Relaxed point defects in Sc3MgRu2 (P4/mmm)

Each is one defect in a periodic cell, named by the atoms that it adds and removes. Nearby atoms may have rearranged, and its site needn't be the most stable one. Unless it was free, the lattice is the bulk crystal's, which may come from another functional.

One Sc vacancy (Mg9Ru18Sc26), relaxed in PBEsol:
53
Lattice="9.6206 0 0 0 9.6206 0 0 0 10.7414" pbc="T T T"
Sc 3.212 0 0.022
Sc 6.408 0 0.022
Sc 0 3.212 0.022
Sc 3.209 3.209 0.008
Sc 6.411 3.209 0.008
Sc 0 6.408 0.022
Sc 3.209 6.411 0.008
Sc 6.411 6.411 0.008
Sc 0 0 0.18
Ru 4.81 4.81 1.635
Ru 1.617 1.617 1.652
Ru 4.81 1.595 1.654
Ru 8.003 1.617 1.652
Ru 1.595 4.81 1.654
Ru 8.026 4.81 1.654
Ru 1.617 8.003 1.652
Ru 4.81 8.026 1.654
Ru 8.003 8.003 1.652
Sc 3.129 0 3.071
Sc 6.492 0 3.071
Sc 0 3.129 3.071
Sc 3.199 3.199 3.064
Sc 6.421 3.199 3.064
Sc 3.199 6.421 3.064
Sc 6.421 6.421 3.064
Sc 0 6.492 3.071
Mg 1.561 1.561 5.343
Mg 4.81 1.582 5.349
Mg 8.06 1.561 5.343
Mg 1.582 4.81 5.349
Mg 8.039 4.81 5.349
Mg 4.81 8.039 5.349
Mg 1.561 8.06 5.343
Mg 8.06 8.06 5.343
Mg 4.81 4.81 5.367
Sc 3.192 0 7.699
Sc 6.428 0 7.699
Sc 0 3.192 7.699
Sc 3.203 3.203 7.682
Sc 6.418 3.203 7.682
Sc 0 6.428 7.699
Sc 3.203 6.418 7.682
Sc 6.418 6.418 7.682
Sc 0 0 7.798
Ru 4.81 1.603 9.118
Ru 1.603 4.81 9.118
Ru 4.81 4.81 9.09
Ru 8.017 4.81 9.118
Ru 4.81 8.017 9.118
Ru 1.607 1.607 9.168
Ru 8.013 1.607 9.168
Ru 1.607 8.013 9.168
Ru 8.013 8.013 9.168

One Mg vacancy (Mg8Ru18Sc27), relaxed in PBEsol:
53
Lattice="9.6206 0 0 0 9.6206 0 0 0 10.7414" pbc="T T T"
Sc 3.219 3.219 0
Sc 6.414 3.21 0
Sc 9.608 3.219 0
Sc 3.21 6.414 0
Sc 6.414 6.414 0
Sc 9.618 6.414 0
Sc 3.219 9.608 0
Sc 6.414 9.618 0
Sc 9.608 9.608 0
Ru 1.603 1.603 1.61
Ru 4.803 1.603 1.639
Ru 8.024 1.603 1.639
Ru 1.603 4.803 1.639
Ru 4.807 4.807 1.641
Ru 8.02 4.807 1.641
Ru 1.603 8.024 1.639
Ru 4.807 8.02 1.641
Ru 8.02 8.02 1.641
Sc 0.012 0.012 3.061
Sc 3.195 0.012 3.061
Sc 0.012 3.195 3.061
Sc 3.195 3.195 3.061
Sc 6.414 3.209 3.067
Sc 3.209 6.414 3.067
Sc 6.414 6.414 3.067
Sc 9.619 6.414 3.067
Sc 6.414 9.619 3.067
Mg 4.815 1.603 5.371
Mg 8.013 1.603 5.371
Mg 1.603 4.815 5.371
Mg 4.803 4.803 5.371
Mg 8.025 4.803 5.371
Mg 1.603 8.013 5.371
Mg 4.803 8.025 5.371
Mg 8.025 8.025 5.371
Sc 0.012 0.012 7.68
Sc 3.195 0.012 7.68
Sc 0.012 3.195 7.68
Sc 3.195 3.195 7.68
Sc 6.414 3.209 7.675
Sc 3.209 6.414 7.675
Sc 6.414 6.414 7.675
Sc 9.619 6.414 7.675
Sc 6.414 9.619 7.675
Ru 1.603 1.603 9.132
Ru 4.803 1.603 9.102
Ru 8.024 1.603 9.102
Ru 1.603 4.803 9.102
Ru 4.807 4.807 9.1
Ru 8.02 4.807 9.1
Ru 1.603 8.024 9.102
Ru 4.807 8.02 9.1
Ru 8.02 8.02 9.1

One Ru vacancy (Mg9Ru17Sc27), relaxed in PBEsol:
53
Lattice="9.6206 0 0 0 9.6206 0 0 0 10.7414" pbc="T T T"
Sc 6.414 3.215 0.004
Sc 3.215 6.414 0.004
Sc 6.414 6.414 0.005
Sc 9.613 6.414 0.004
Sc 6.414 9.613 0.004
Ru 4.811 1.603 1.645
Ru 8.017 1.603 1.645
Ru 1.603 4.811 1.645
Ru 4.8 4.8 1.646
Ru 8.028 4.8 1.646
Ru 1.603 8.017 1.645
Ru 4.8 8.028 1.646
Ru 8.028 8.028 1.646
Sc 0.003 0.003 3.031
Sc 3.204 0.003 3.031
Sc 0.003 3.204 3.031
Sc 3.204 3.204 3.031
Sc 6.414 3.213 3.081
Sc 3.213 6.414 3.081
Sc 6.414 6.414 3.07
Sc 9.614 6.414 3.081
Sc 6.414 9.614 3.081
Mg 1.603 1.603 5.343
Mg 4.792 1.603 5.352
Mg 8.035 1.603 5.352
Mg 1.603 4.792 5.352
Mg 4.806 4.806 5.366
Mg 8.022 4.806 5.366
Mg 1.603 8.035 5.352
Mg 4.806 8.022 5.366
Mg 8.022 8.022 5.366
Sc 6.414 0.003 7.685
Sc 3.214 3.214 7.683
Sc 6.414 3.204 7.685
Sc 9.613 3.214 7.683
Sc 0.003 6.414 7.685
Sc 3.204 6.414 7.685
Sc 6.414 6.414 7.68
Sc 3.214 9.613 7.683
Sc 9.613 9.613 7.683
Ru 1.603 1.603 9.075
Ru 4.804 1.603 9.129
Ru 8.024 1.603 9.129
Ru 1.603 4.804 9.129
Ru 4.807 4.807 9.123
Ru 8.02 4.807 9.123
Ru 1.603 8.024 9.129
Ru 4.807 8.02 9.123
Ru 8.02 8.02 9.123
Sc 3.208 3.208 10.73
Sc 9.619 3.208 10.73
Sc 3.208 9.619 10.73
Sc 9.619 9.619 10.73
